Relaxed point defects in MgSiO3 (Pbcn)

Each is one defect in a periodic cell, named by the atoms that it adds and removes. Nearby atoms may have rearranged, and its site needn't be the most stable one. Unless it was free, the lattice is the bulk crystal's, which may come from another functional.

One interstitial Ru atom (Mg16O48RuSi16, charge +2), loosely relaxed in r2SCAN:
81
Lattice="0 -8.7259 -5.3179 0 8.7259 -5.3179 9.2639 0 -5.3179" pbc="T T T"
O 8.157 -0.798 -13.725
O 8.081 2.208 -13.732
Si 6.539 -0.808 -13.647
O 7.842 -4.557 -12.159
O 6.008 -0.176 -12.211
O 7.863 4.104 -12.101
Mg 4.587 -2.046 -11.964
O 3.262 -0.26 -11.76
O 8.161 0.863 -11.099
O 5.692 -3.509 -11.044
Si 7.29 -3.461 -10.992
O 8.141 -2.138 -11
Si 6.541 0.823 -11.015
O 5.74 2.201 -11.007
Si 7.308 5.188 -10.957
O 8.091 6.571 -11.036
Ru 8.01 -5.958 -10.447
Si 2.702 -0.798 -10.28
O 3.455 -2.194 -10.234
O 1.082 -0.792 -10.234
O 3.456 3.49 -10.178
O 6.021 0.211 -9.555
O 7.813 -4.065 -9.456
O 7.864 4.662 -9.478
Mg 9.25 0.805 -9.353
Mg 4.612 -3.504 -9.292
Mg 0.072 0.71 -9.278
Mg 4.624 2.045 -9.294
Mg 4.623 5.205 -9.283
Mg 9.234 6.442 -9.329
O 3.21 0.268 -9.123
Si 6.552 -0.795 -8.367
O 8.168 -0.791 -8.404
O 8.215 2.252 -8.39
O 5.729 3.523 -8.39
Si 7.336 3.58 -8.355
O 5.662 -5.166 -8.338
O 5.798 -2.196 -8.341
O 5.775 6.523 -8.313
Si 7.253 -5.104 -8.222
Si 1.947 -3.489 -7.65
O 1.142 -2.121 -7.667
O 3.417 -6.55 -7.587
O 3.549 -3.518 -7.559
Si 2.732 0.789 -7.607
O 1.11 0.868 -7.564
Si 1.919 5.192 -7.582
O 3.569 2.139 -7.537
O 3.532 5.174 -7.548
Mg 0.44 -6.223 -7.078
O 5.965 -0.172 -6.922
Mg 0.005 -0.806 -6.659
Mg 4.559 -5.201 -6.606
Mg 4.626 -2.078 -6.644
Mg 0.047 2.325 -6.615
Mg 4.626 3.559 -6.647
O 3.239 -0.273 -6.456
O 1.41 -4.488 -6.439
O 1.388 4.147 -6.416
O 5.698 -3.55 -5.715
Si 6.504 0.709 -5.68
O 8.135 0.755 -5.722
O 5.923 2.245 -5.612
O 0.883 -6.355 -4.958
Si 2.71 -0.818 -4.972
Si 1.945 3.557 -4.953
Si 1.865 -5.05 -4.938
O 3.465 -2.22 -4.941
O 1.095 -0.803 -4.912
O 1.167 2.167 -4.923
O 3.561 3.539 -4.898
O 5.962 0.162 -4.232
Mg 0.039 -2.241 -3.964
Mg 4.589 2.083 -3.943
O 3.276 0.201 -3.796
O 1.338 -4.066 -3.747
O 1.394 4.532 -3.735
Si 2.735 0.731 -2.325
O 1.119 0.758 -2.274
O 1.158 -2.141 -2.246
Mg 0.004 -0.819 -1.35

One interstitial Ru atom (Mg16O48RuSi16, charge +4, atomic moments summing to 1.9 μB), loosely relaxed in r2SCAN:
81
Lattice="0 -8.7259 -5.3179 0 8.7259 -5.3179 9.2639 0 -5.3179" pbc="T T T"
Mg 9.257 0.668 -14.676
Si 6.519 -0.819 -13.68
O 8.142 -0.822 -13.746
O 6.038 -0.113 -12.274
O 7.871 4.109 -12.299
O 7.839 -4.335 -12.236
Mg 9.206 2.421 -12.228
O 3.322 -0.368 -11.75
O 5.643 -3.496 -11.096
Si 7.236 -3.336 -11.063
Si 6.554 0.87 -11.077
O 8.191 1.018 -11.131
O 5.699 2.209 -11.093
Si 7.354 5.1 -11.051
O 8.048 -1.979 -10.989
O 8.099 6.502 -11.036
Mg 8.161 -6.017 -10.944
Si 2.679 -0.883 -10.254
O 1.071 -0.795 -10.301
O 3.488 3.52 -10.27
O 3.334 -2.33 -10.248
O 7.802 -4.14 -9.691
O 6.093 0.279 -9.581
O 7.981 4.47 -9.633
Mg 9.141 0.706 -9.379
Mg 4.661 2.06 -9.354
Mg 9.223 6.463 -9.354
Mg 4.641 -3.527 -9.334
Mg 9.248 -2.252 -9.337
Mg 4.625 5.19 -9.33
O 3.223 0.182 -9.131
O 1.447 -4.152 -8.924
O 8.159 -6.444 -8.726
O 5.835 -2.218 -8.459
O 5.675 -5.242 -8.434
Si 7.28 -5.111 -8.443
Si 6.555 -0.804 -8.429
O 8.175 -0.795 -8.416
O 5.821 3.481 -8.434
Si 7.411 3.661 -8.339
O 5.743 6.514 -8.318
O 8.371 2.324 -8.086
O 1.25 -1.916 -7.767
Si 2.739 0.81 -7.662
O 3.627 -3.476 -7.572
Si 2.04 -3.273 -7.603
O 1.109 0.958 -7.634
O 3.592 2.15 -7.639
Si 1.871 4.997 -7.593
O 3.483 5.062 -7.586
O 3.134 -6.544 -7.497
O 5.966 -0.264 -6.95
Mg 4.628 -5.136 -6.658
Mg 4.747 -2.054 -6.658
Mg 9.21 -0.921 -6.671
Mg 0.005 -0.745 -6.699
Mg 4.686 3.498 -6.702
Mg 4.493 6.571 -6.694
O 3.232 -0.172 -6.438
O 1.421 -4.105 -6.326
O 1.355 3.978 -6.322
O 5.743 -3.587 -5.75
Si 6.552 0.645 -5.735
O 8.159 0.676 -5.739
O 6.047 2.199 -5.738
O 0.964 -6.316 -5.58
Si 1.903 -5.033 -5.043
O 3.476 -2.208 -4.994
Si 2.727 -0.806 -5.006
O 1.105 -0.772 -4.918
O 3.6 3.471 -4.897
Si 2.006 3.611 -4.853
O 5.949 0.144 -4.284
O 1.247 2.244 -4.333
Mg 4.742 1.996 -4.112
O 3.349 0.191 -3.791
O 1.285 -4.489 -3.642
O 1.081 -2.341 -2.321
O 1.144 0.588 -2.311
Si 2.805 0.568 -2.311
Ru 1.097 2.536 -2.331

One interstitial Ru atom (Mg16O48RuSi16), loosely relaxed in r2SCAN:
81
Lattice="0 -8.7259 -5.3179 0 8.7259 -5.3179 9.2639 0 -5.3179" pbc="T T T"
O 8.149 -0.834 -13.705
O 8.178 2.241 -13.743
Si 6.528 -0.76 -13.639
O 7.851 -4.118 -12.274
O 6.008 -0.05 -12.243
O 7.858 4.106 -12.166
Mg 9.232 -0.81 -11.967
O 3.235 -0.336 -11.75
O 5.601 -3.532 -11.074
O 8.198 0.9 -11.056
Si 7.178 -3.287 -10.972
Si 6.586 0.863 -11.015
O 5.857 2.276 -10.99
Si 7.333 5.153 -11.011
O 8.12 6.531 -11.04
O 7.745 -1.796 -10.911
Ru 9.259 -4.371 -10.638
O 1.518 1.783 -10.363
O 3.411 -2.301 -10.289
Si 2.681 -0.888 -10.261
O 1.068 -0.925 -10.221
O 3.674 3.506 -10.201
O 6.029 0.317 -9.524
O 7.892 4.597 -9.548
O 7.642 -3.898 -9.391
Mg 9.133 -2.094 -9.371
Mg 4.611 -3.536 -9.303
Mg 0.035 0.787 -9.309
Mg 9.247 0.913 -9.288
Mg 4.793 2.09 -9.269
Mg 4.635 5.211 -9.318
Mg 9.225 6.38 -9.287
O 3.256 0.023 -9.031
O 5.7 -5.219 -8.393
O 5.716 -2.107 -8.384
O 8.14 -0.71 -8.358
Si 7.31 -5.147 -8.327
Si 6.521 -0.734 -8.344
O 5.783 3.593 -8.337
Si 7.394 3.687 -8.273
O 5.702 6.598 -8.307
O 8.221 2.326 -8.183
O 3.565 2.105 -7.653
Si 1.873 5.021 -7.689
O 3.546 -6.637 -7.574
Si 1.959 -3.599 -7.63
O 3.569 -3.532 -7.567
Si 2.738 0.737 -7.637
O 1.117 0.813 -7.573
O 3.484 5.113 -7.624
O 1.092 -2.261 -7.534
O 6.001 -0.167 -6.871
Mg 4.66 -5.212 -6.657
Mg 4.615 -2.041 -6.653
Mg 0.038 2.322 -6.671
Mg 4.479 6.612 -6.688
Mg 0.121 -6.654 -6.587
Mg 4.634 3.493 -6.641
O 1.625 -4.829 -6.545
O 3.243 -0.242 -6.409
O 1.374 4.112 -6.412
O 5.721 -3.511 -5.746
O 8.206 0.734 -5.712
Si 6.589 0.805 -5.676
O 5.838 2.211 -5.683
Si 2.098 -5.459 -4.986
O 3.426 -2.235 -4.959
Si 2.674 -0.828 -4.961
O 1.058 -0.758 -4.927
O 1.145 2.174 -4.926
O 3.545 3.489 -4.898
Si 1.933 3.552 -4.95
O 6.021 0.221 -4.227
Mg 4.65 2.021 -3.988
O 3.262 0.144 -3.766
O 1.408 4.589 -3.785
O 1.419 -4.618 -3.697
O 1.044 -2.345 -2.461
O 1.123 0.692 -2.279
Si 2.742 0.714 -2.294
Mg 0.021 -0.935 -1.355

One interstitial Ru atom (Mg16O48RuSi16, charge -2), loosely relaxed in r2SCAN:
81
Lattice="0 -8.7259 -5.3179 0 8.7259 -5.3179 9.2639 0 -5.3179" pbc="T T T"
Mg 9.237 0.827 -14.52
Mg 9.185 -2.326 -14.38
O 8.157 -0.768 -13.606
Si 6.541 -0.707 -13.614
O 8.187 2.193 -13.464
O 6.037 -0.243 -12.084
Mg 4.602 -1.98 -11.994
Mg 9.069 -6.645 -11.767
Mg 9.198 2.386 -11.792
O 3.234 -0.193 -11.656
Si 7.477 -3.475 -11.474
O 5.831 -3.286 -11.184
O 8.272 -2.141 -11.077
Si 7.353 5.022 -11.128
O 5.678 2.128 -11.018
Si 6.55 0.802 -10.919
O 8.165 0.844 -10.936
Ru 6.809 -5.545 -10.8
O 8.193 6.327 -10.763
O 3.537 -2.195 -10.259
Si 2.712 -0.839 -10.196
O 3.527 3.567 -10.225
O 1.118 -0.928 -10.105
O 7.814 3.839 -10.093
O 7.976 -4.112 -9.679
O 6.044 0.291 -9.411
Mg 4.738 -3.505 -9.344
Mg 9.186 -2.361 -9.316
Mg 4.618 2.1 -9.304
Mg 4.647 5.236 -9.323
O 3.245 0.161 -8.996
Si 7.352 -5.197 -8.54
Si 7.391 3.591 -8.494
O 8.177 -0.867 -8.35
O 5.739 3.57 -8.436
O 5.648 6.704 -8.427
O 5.687 -5.183 -8.349
O 5.73 -2.125 -8.336
Si 6.568 -0.775 -8.251
O 8.206 2.232 -8.22
O 7.919 5.051 -7.835
O 3.364 2.265 -7.711
O 3.418 -6.532 -7.573
Si 1.951 -3.523 -7.553
Si 2.681 0.831 -7.578
Si 1.895 5.126 -7.595
O 3.515 5.195 -7.556
O 3.563 -3.548 -7.547
O 1.256 -2.092 -7.519
O 1.076 0.841 -7.473
O 7.868 -4.267 -7.229
O 6.108 -0.265 -6.757
Mg 4.491 3.555 -6.721
Mg 4.617 -5.19 -6.649
Mg 4.671 -2.059 -6.627
Mg 0.057 -0.747 -6.589
Mg 9.247 -1.031 -6.522
O 1.378 -4.504 -6.36
O 1.368 4.156 -6.363
O 3.242 -0.097 -6.341
O 5.731 -3.551 -5.75
O 5.278 1.904 -5.836
O 8.274 0.403 -5.604
Si 6.683 0.899 -5.627
O 3.48 -2.165 -4.977
O 1.169 -6.597 -4.923
Si 1.906 -5.182 -4.945
Si 2.71 -0.768 -4.916
Si 1.913 3.616 -4.877
O 3.527 3.634 -4.869
O 1.102 -0.786 -4.826
O 1.19 2.195 -4.845
O 6.063 0.396 -4.089
Mg 4.555 2.042 -3.951
Mg 0.014 0.836 -3.884
O 1.387 -4.221 -3.715
O 3.247 0.17 -3.667
O 1.362 4.628 -3.698
O 1.118 -2.217 -2.286
O 1.067 0.753 -2.16
Si 2.667 0.787 -2.224

One interstitial Ru atom (Mg16O48RuSi16, charge -4), loosely relaxed in r2SCAN:
81
Lattice="0 -8.7259 -5.3179 0 8.7259 -5.3179 9.2639 0 -5.3179" pbc="T T T"
O 8.19 -0.811 -13.707
Si 6.573 -0.781 -13.641
O 8.084 2.212 -13.574
O 6.077 -0.152 -12.178
O 7.776 4.265 -12.175
O 7.816 -4.619 -12.143
Mg 4.535 -1.945 -11.909
O 3.266 -0.114 -11.544
Si 7.346 -3.555 -10.988
O 5.74 -3.427 -11.03
O 8.211 -2.217 -11.036
Si 6.552 0.827 -10.951
O 5.704 2.177 -10.961
Si 7.156 5.307 -11.049
O 8.163 0.937 -10.948
O 3.495 3.541 -10.15
O 1.099 -0.695 -10.126
Si 2.737 -0.657 -10.071
O 3.698 -1.931 -10.02
O 7.828 -4.16 -9.512
O 5.998 0.145 -9.545
O 7.589 4.938 -9.502
Mg 4.6 -3.515 -9.286
Mg 9.232 0.579 -9.254
Mg 4.553 5.28 -9.259
Mg 0.051 0.847 -9.176
Mg 4.572 2.072 -9.235
O 3.176 0.481 -9.01
O 5.665 -5.167 -8.382
O 8.112 -0.855 -8.41
O 5.765 3.586 -8.412
Si 7.412 3.663 -8.412
Si 7.27 -5.138 -8.298
Si 6.501 -0.781 -8.272
O 8.018 2.094 -8.322
O 5.727 6.596 -8.272
O 5.731 -2.177 -8.191
O 1.029 -2.54 -7.89
Si 1.725 -4.022 -7.758
O 3.491 -6.697 -7.711
O 3.386 -3.809 -7.633
O 3.715 2.155 -7.486
O 3.471 5.294 -7.474
O 1.127 0.833 -7.401
Si 2.808 0.826 -7.258
Si 1.807 5.227 -7.331
O 6.045 0.02 -6.915
Mg 0.238 -1.062 -6.8
O 3.074 -0.776 -6.844
O 1.491 3.615 -6.777
Mg 4.52 -5.296 -6.676
Mg 4.295 -2.284 -6.744
Mg 4.676 3.638 -6.663
Mg 9.24 -0.8 -6.612
Mg 0.019 2.313 -6.613
Mg 0.04 -6.414 -6.488
O 1.31 -4.435 -6.176
O 5.557 -3.567 -5.794
O 7.934 -2.024 -5.797
Si 6.553 0.889 -5.627
O 8.174 0.888 -5.645
O 5.812 2.299 -5.574
O 1.591 5.552 -5.571
O 2.993 0.976 -5.413
Si 1.871 3.974 -5.103
O 3.508 -2.146 -4.959
O 1.1 -0.842 -4.959
Si 2.772 -0.681 -5.015
O 3.534 3.805 -5.008
O 1.086 -6.465 -4.782
Si 1.877 -5.07 -4.787
Mg 0.087 6.308 -4.274
O 6.024 0.176 -4.229
Mg 4.259 2.121 -4.246
Mg 0.108 -2.359 -4.036
O 1.385 -4.007 -3.67
Ru 0.491 3.15 -3.609
O 3.151 -0.347 -3.386
O 0.973 -2.134 -2.317
Si 2.686 0.653 -2.228
O 1.058 0.727 -2.11

One interstitial Ru atom (Mg16O48RuSi16, charge -3, atomic moments summing to 0.9 μB), loosely relaxed in r2SCAN:
81
Lattice="0 -8.7259 -5.3179 0 8.7259 -5.3179 9.2639 0 -5.3179" pbc="T T T"
Si 6.599 -0.796 -13.656
O 8.217 -0.814 -13.716
O 8.068 2.179 -13.626
O 7.779 -4.6 -12.169
O 6.081 -0.17 -12.192
O 7.811 4.205 -12.202
Mg 4.557 -1.928 -11.924
O 3.257 -0.055 -11.546
Si 7.332 -3.536 -10.984
O 5.731 -3.417 -11.033
O 8.213 -2.212 -11.033
Si 6.539 0.817 -10.957
O 8.151 0.97 -10.957
Si 7.224 5.189 -11.016
O 7.993 6.59 -11
O 5.673 2.159 -10.942
O 1.112 -0.662 -10.159
O 3.472 3.558 -10.165
Si 2.75 -0.634 -10.087
O 3.708 -1.911 -10.045
O 6.003 0.111 -9.559
O 7.766 4.555 -9.55
O 7.824 -4.177 -9.535
Mg 4.612 -3.488 -9.278
Mg 9.209 0.601 -9.27
Mg 4.482 2.058 -9.258
Mg 0.058 0.841 -9.193
Mg 4.518 5.286 -9.248
O 3.172 0.478 -8.997
O 5.663 -5.177 -8.384
O 8.113 -0.842 -8.386
O 7.961 2.152 -8.361
O 5.622 3.629 -8.391
Si 7.267 -5.166 -8.332
Si 6.497 -0.794 -8.276
Si 7.21 3.593 -8.315
O 5.804 6.547 -8.298
O 5.753 -2.202 -8.181
O 1.054 -2.501 -7.873
O 3.468 -6.657 -7.729
Si 1.764 -3.964 -7.732
O 3.412 -3.78 -7.606
O 3.689 2.16 -7.48
O 3.459 5.316 -7.463
O 1.122 0.827 -7.403
Si 1.798 5.244 -7.325
Si 2.801 0.824 -7.242
O 6.033 -0.013 -6.909
Mg 0.235 -1.035 -6.783
O 3.094 -0.769 -6.822
O 1.494 3.618 -6.761
Mg 4.525 -5.298 -6.673
Mg 4.355 -2.264 -6.703
Mg 0.006 2.312 -6.685
Mg 9.214 -0.796 -6.611
Mg 4.612 3.649 -6.642
Mg 0.033 -6.402 -6.485
O 1.286 -4.446 -6.194
O 5.622 -3.598 -5.725
O 8.174 0.867 -5.681
Si 6.55 0.876 -5.636
O 5.821 2.294 -5.602
O 1.601 5.554 -5.555
O 2.979 0.992 -5.398
Si 1.921 3.981 -5.112
Si 2.775 -0.672 -5.007
O 3.558 3.811 -4.981
O 3.513 -2.14 -4.947
O 1.099 -0.825 -4.947
O 1.072 -6.455 -4.785
Si 1.857 -5.058 -4.787
Mg 0.17 6.395 -4.264
O 6.033 0.166 -4.234
Mg 4.288 2.115 -4.239
Mg 0.111 -2.339 -4.03
O 1.372 -3.996 -3.665
Ru 0.486 3.266 -3.631
O 3.164 -0.338 -3.375
O 0.963 -2.119 -2.301
Si 2.682 0.684 -2.243
O 1.045 0.804 -2.175

One interstitial Ru atom (Mg16O48RuSi16, charge -1, atomic moments summing to 0.9 μB), loosely relaxed in r2SCAN:
81
Lattice="0 -8.7259 -5.3179 0 8.7259 -5.3179 9.2639 0 -5.3179" pbc="T T T"
O 8.215 2.291 -13.79
O 8.165 -0.853 -13.717
Si 6.55 -0.798 -13.634
O 7.771 -4.463 -12.245
O 6.035 -0.273 -12.136
Mg 4.651 -2.092 -11.957
Mg 9.24 -0.901 -11.963
Mg 9.227 2.307 -11.999
O 7.834 3.903 -12.035
O 3.27 -0.238 -11.744
O 8.151 0.827 -11.091
O 5.703 2.149 -11.054
O 8.201 6.44 -11.092
O 5.712 -3.454 -10.979
O 8.194 -2.247 -10.972
Si 6.537 0.802 -10.986
Si 7.359 5.091 -11.008
Si 7.341 -3.604 -10.704
Ru 7.819 -5.8 -10.512
O 3.426 -2.242 -10.301
Si 2.701 -0.833 -10.287
O 1.089 -0.861 -10.23
O 3.574 3.575 -10.237
O 6.036 0.318 -9.476
O 7.855 4.632 -9.493
Mg 9.254 0.839 -9.357
Mg 4.618 -3.497 -9.295
Mg 9.224 -2.205 -9.26
Mg 0.075 0.772 -9.335
Mg 4.622 2.062 -9.328
Mg 4.643 5.198 -9.341
Mg 9.238 6.381 -9.322
O 3.234 0.165 -9.088
O 7.707 -3.417 -8.848
O 5.706 -5.133 -8.351
Si 7.352 -4.971 -8.38
O 5.558 -2.007 -8.382
O 8.144 -0.722 -8.389
O 8.215 2.236 -8.374
O 5.725 3.5 -8.436
O 5.715 6.579 -8.394
Si 6.524 -0.749 -8.304
Si 7.344 3.583 -8.328
O 3.444 2.191 -7.655
Si 1.94 5.144 -7.657
O 3.49 -6.57 -7.632
Si 1.918 -3.592 -7.63
O 3.526 -3.563 -7.56
O 1.133 -2.209 -7.622
O 1.076 0.796 -7.571
Si 2.693 0.786 -7.638
O 3.558 5.155 -7.591
Mg 0.274 -6.472 -6.818
O 6.05 -0.248 -6.792
Mg 4.633 -5.193 -6.666
Mg 4.61 -2.061 -6.654
Mg 4.621 3.551 -6.677
O 1.419 -4.643 -6.456
O 3.233 -0.21 -6.44
O 1.394 4.186 -6.435
O 5.742 -3.521 -5.767
O 5.601 2.085 -5.785
O 8.234 0.637 -5.744
Si 6.593 0.803 -5.644
O 1.33 -6.677 -5.001
Si 1.959 -5.206 -4.972
O 3.453 -2.211 -4.985
Si 2.702 -0.806 -4.981
O 1.144 2.174 -4.998
Si 1.924 3.564 -4.988
O 1.089 -0.785 -4.913
O 3.535 3.549 -4.914
O 6.059 0.29 -4.138
Mg 4.674 2.123 -3.985
O 1.393 -4.243 -3.767
O 3.298 0.157 -3.786
O 1.377 4.533 -3.769
O 1.204 -2.169 -2.352
O 1.149 0.729 -2.324
Si 2.764 0.738 -2.333
Mg 0.013 -0.893 -1.359

One interstitial Ru atom (Mg16O48RuSi16, charge +1, atomic moments summing to 1 μB), loosely relaxed in r2SCAN:
81
Lattice="0 -8.7259 -5.3179 0 8.7259 -5.3179 9.2639 0 -5.3179" pbc="T T T"
O 8.172 -0.807 -13.727
O 8.165 2.274 -13.704
Si 6.554 -0.8 -13.643
O 7.821 -4.488 -12.185
O 6.031 -0.225 -12.173
O 7.852 4.086 -12.053
Mg 4.582 -2.064 -11.984
O 3.267 -0.268 -11.761
O 8.17 0.857 -11.088
O 5.674 -3.495 -11.039
Si 7.276 -3.468 -10.956
O 8.116 -2.128 -11.004
Si 6.553 0.808 -11
O 5.747 2.179 -11.034
O 8.122 6.563 -11.026
Si 7.319 5.193 -10.939
Ru 7.978 -5.761 -10.389
O 3.435 -2.226 -10.273
Si 2.699 -0.821 -10.288
O 1.079 -0.827 -10.242
O 3.562 3.551 -10.207
O 6.042 0.253 -9.511
O 7.865 4.668 -9.463
O 7.817 -3.903 -9.325
Mg 4.586 -3.513 -9.305
Mg 0.08 0.752 -9.313
Mg 9.259 0.815 -9.347
Mg 4.644 2.059 -9.312
Mg 4.621 5.203 -9.315
Mg 9.256 6.417 -9.306
O 3.236 0.186 -9.102
O 5.74 -2.167 -8.373
O 8.168 -0.806 -8.4
O 8.231 2.253 -8.356
O 5.744 3.513 -8.4
O 5.749 6.553 -8.356
O 5.675 -5.162 -8.336
Si 6.552 -0.799 -8.346
Si 7.353 3.585 -8.332
Si 7.271 -5.074 -8.205
O 3.449 -6.573 -7.609
Si 1.922 -3.566 -7.625
O 3.531 -3.547 -7.56
O 1.121 -2.191 -7.606
O 1.097 0.821 -7.567
Si 2.717 0.782 -7.635
O 3.492 2.171 -7.627
Si 1.917 5.117 -7.636
O 3.532 5.152 -7.576
Mg 0.334 -6.438 -6.87
O 6.025 -0.256 -6.858
Mg 4.616 -2.079 -6.661
Mg 0.004 -0.823 -6.662
Mg 4.599 3.535 -6.672
Mg 4.582 -5.206 -6.633
Mg 0.053 2.314 -6.63
O 3.246 -0.234 -6.451
O 1.419 -4.62 -6.447
O 1.385 4.121 -6.431
O 5.714 -3.523 -5.729
Si 6.507 0.762 -5.681
O 8.144 0.889 -5.749
O 5.699 2.148 -5.727
O 1.244 -6.629 -4.99
Si 1.954 -5.192 -4.961
O 3.457 -2.218 -4.971
Si 2.709 -0.815 -4.986
Si 1.932 3.558 -4.956
O 1.093 -0.805 -4.919
O 1.171 2.158 -4.933
O 3.544 3.551 -4.899
O 6.029 0.234 -4.189
Mg 0.012 -2.258 -3.996
Mg 4.604 2.081 -3.983
O 1.368 -4.224 -3.77
O 3.292 0.176 -3.799
O 1.382 4.555 -3.763
O 1.143 -2.219 -2.32
O 1.132 0.694 -2.304
Si 2.75 0.72 -2.334
Mg 0.029 -0.884 -1.372

One interstitial Ru atom (Mg16O48RuSi16, charge +3, atomic moments summing to 1 μB), loosely relaxed in r2SCAN:
81
Lattice="0 -8.7259 -5.3179 0 8.7259 -5.3179 9.2639 0 -5.3179" pbc="T T T"
Mg 9.245 0.675 -14.678
O 8.134 -0.813 -13.755
Si 6.514 -0.812 -13.674
O 7.835 -4.331 -12.277
O 6.038 -0.103 -12.27
O 7.886 4.113 -12.324
Mg 9.242 2.434 -12.202
O 3.339 -0.382 -11.753
Mg 8.222 -6.037 -11.085
O 5.643 -3.505 -11.083
Si 7.238 -3.356 -11.08
Si 6.559 0.872 -11.068
O 8.193 1.006 -11.126
O 5.706 2.214 -11.079
Si 7.363 5.101 -11.083
O 8.11 6.503 -11.066
O 8.029 -1.985 -11.021
Si 2.675 -0.882 -10.265
O 1.067 -0.797 -10.311
O 3.475 3.541 -10.277
O 3.322 -2.335 -10.242
O 7.825 -4.167 -9.722
O 7.981 4.481 -9.657
O 6.085 0.271 -9.579
Mg 9.164 0.696 -9.358
Mg 4.638 2.082 -9.363
Mg 9.208 6.475 -9.366
Mg 4.612 -3.532 -9.308
Mg 4.64 5.188 -9.331
O 3.214 0.195 -9.147
O 1.417 -4.248 -8.759
O 1.314 4.027 -8.816
O 8.156 -6.476 -8.7
Si 7.297 -5.133 -8.467
O 8.17 -0.836 -8.451
O 5.686 -5.232 -8.436
O 5.795 -2.209 -8.448
Si 6.553 -0.813 -8.428
O 5.809 3.497 -8.447
Si 7.407 3.646 -8.376
O 5.757 6.511 -8.3
O 8.331 2.304 -8.14
O 1.214 -1.927 -7.811
Si 2.74 0.806 -7.668
O 1.112 0.952 -7.637
O 3.601 2.141 -7.625
Si 1.877 4.97 -7.576
O 3.492 5.058 -7.576
O 3.194 -6.574 -7.55
O 3.571 -3.492 -7.523
Si 1.974 -3.275 -7.458
O 5.982 -0.264 -6.945
Mg 4.602 -5.159 -6.665
Mg 4.738 -2.061 -6.652
Mg 9.237 -0.933 -6.714
Mg 0.006 -0.738 -6.711
Mg 4.686 3.498 -6.685
Mg 4.495 6.566 -6.686
O 3.236 -0.197 -6.467
O 1.344 4.088 -6.233
O 1.43 -3.717 -5.963
O 5.753 -3.594 -5.767
O 0.964 -6.184 -5.676
Si 6.55 0.655 -5.726
O 8.158 0.675 -5.742
O 6.034 2.202 -5.733
Si 1.877 -4.986 -5.008
O 3.569 -2.155 -4.961
O 1.125 -0.776 -4.955
Si 2.75 -0.797 -5.009
O 3.591 3.502 -4.862
Si 1.994 3.624 -4.799
O 1.232 2.214 -4.482
O 5.946 0.146 -4.279
Mg 0.03 -2.269 -4.114
Mg 4.696 1.995 -4.058
O 3.343 0.203 -3.802
Ru 1.117 2.511 -2.482
O 1.087 -2.376 -2.41
O 1.148 0.491 -2.291
Si 2.779 0.558 -2.31
